Relaxed point defects in Ta3SiC2 (P63/mmc)

Each is one defect in a periodic cell, named by the atoms that it adds and removes. Nearby atoms may have rearranged, and its site needn't be the most stable one. Unless it was free, the lattice is the bulk crystal's, which may come from another functional.

One interstitial C atom (C37Si18Ta54), relaxed in r2SCAN with the lattice free:
109
Lattice="4.7221 8.179 0 4.7221 -8.179 0 0 0 -17.9613" pbc="T T T"
Ta 4.723 -2.732 -17.956
Ta 3.148 -0.004 -17.956
Ta 6.298 -0.004 -17.956
C 4.723 -4.548 -16.701
C 3.157 -1.818 -16.686
C 6.29 -1.818 -16.686
C 1.575 0.904 -16.701
C 4.723 0.896 -16.686
C 7.871 0.904 -16.701
C 3.151 3.632 -16.684
C 6.295 3.632 -16.684
C 4.723 6.355 -16.684
Ta 4.723 -6.366 -15.547
Ta 3.132 -3.624 -15.452
Ta 6.315 -3.624 -15.452
Ta 1.58 -0.936 -15.452
Ta 7.867 -0.936 -15.452
Ta 3.171 1.82 -15.452
Ta 6.275 1.82 -15.452
Ta 4.723 -0.913 -15.41
Ta 4.723 4.539 -15.426
C 4.723 -6.366 -13.477
Si 4.723 -2.799 -13.477
Si 1.593 -2.721 -13.477
Si 7.854 -2.721 -13.477
Si 3.09 0.029 -13.477
Si 6.356 0.029 -13.477
Si 4.723 2.702 -13.477
Si 1.63 2.754 -13.477
Si 7.816 2.754 -13.477
Si 4.723 8.111 -13.477
Ta 3.132 -3.624 -11.501
Ta 6.315 -3.624 -11.501
Ta 1.58 -0.936 -11.501
Ta 4.723 -0.913 -11.543
Ta 7.867 -0.936 -11.501
Ta 3.171 1.82 -11.501
Ta 6.275 1.82 -11.501
Ta 4.723 4.539 -11.527
Ta 4.723 -6.366 -11.406
C 4.723 -4.548 -10.252
C 3.157 -1.818 -10.267
C 6.29 -1.818 -10.267
C 1.575 0.904 -10.252
C 4.723 0.896 -10.267
C 7.871 0.904 -10.252
C 3.151 3.632 -10.269
C 6.295 3.632 -10.269
C 4.723 6.355 -10.269
Ta 4.723 -2.732 -8.997
Ta 3.148 -0.004 -8.997
Ta 6.298 -0.004 -8.997
Ta 4.723 2.729 -8.971
Ta 3.156 5.445 -8.971
Ta 6.291 5.445 -8.971
Ta 1.587 2.729 -8.942
Ta 7.859 2.729 -8.942
Ta 4.723 8.161 -8.942
C 4.723 -6.366 -7.66
C 3.152 -3.633 -7.67
C 6.294 -3.633 -7.67
C 1.583 -0.914 -7.67
C 4.723 -0.913 -7.671
C 7.864 -0.914 -7.67
C 3.154 1.807 -7.67
C 6.293 1.807 -7.67
C 4.723 4.539 -7.673
Ta 4.723 -4.547 -6.431
Ta 3.144 -1.825 -6.441
Ta 6.303 -1.825 -6.441
Ta 1.576 0.904 -6.431
Ta 4.723 0.911 -6.441
Ta 7.87 0.904 -6.431
Ta 3.156 3.634 -6.434
Ta 6.291 3.634 -6.434
Ta 4.723 6.349 -6.434
Si 1.586 -2.725 -4.496
Si 4.723 -2.717 -4.496
Si 7.861 -2.725 -4.496
Si 3.161 -0.011 -4.496
Si 6.285 -0.011 -4.496
Si 1.575 2.722 -4.496
Si 4.723 2.709 -4.496
Si 7.871 2.722 -4.496
Si 4.723 8.174 -4.496
Ta 4.723 -4.547 -2.561
Ta 3.144 -1.825 -2.55
Ta 6.303 -1.825 -2.55
Ta 1.576 0.904 -2.561
Ta 4.723 0.911 -2.55
Ta 7.87 0.904 -2.561
Ta 3.156 3.634 -2.558
Ta 6.291 3.634 -2.558
Ta 4.723 6.349 -2.558
C 4.723 -6.366 -1.332
C 3.152 -3.633 -1.322
C 6.294 -3.633 -1.322
C 1.583 -0.914 -1.322
C 4.723 -0.913 -1.321
C 7.864 -0.914 -1.322
C 3.154 1.807 -1.322
C 6.293 1.807 -1.322
C 4.723 4.539 -1.319
Ta 1.587 2.729 -0.05
Ta 7.859 2.729 -0.05
Ta 4.723 8.161 -0.05
Ta 4.723 2.729 -0.021
Ta 3.156 5.445 -0.021
Ta 6.291 5.445 -0.021
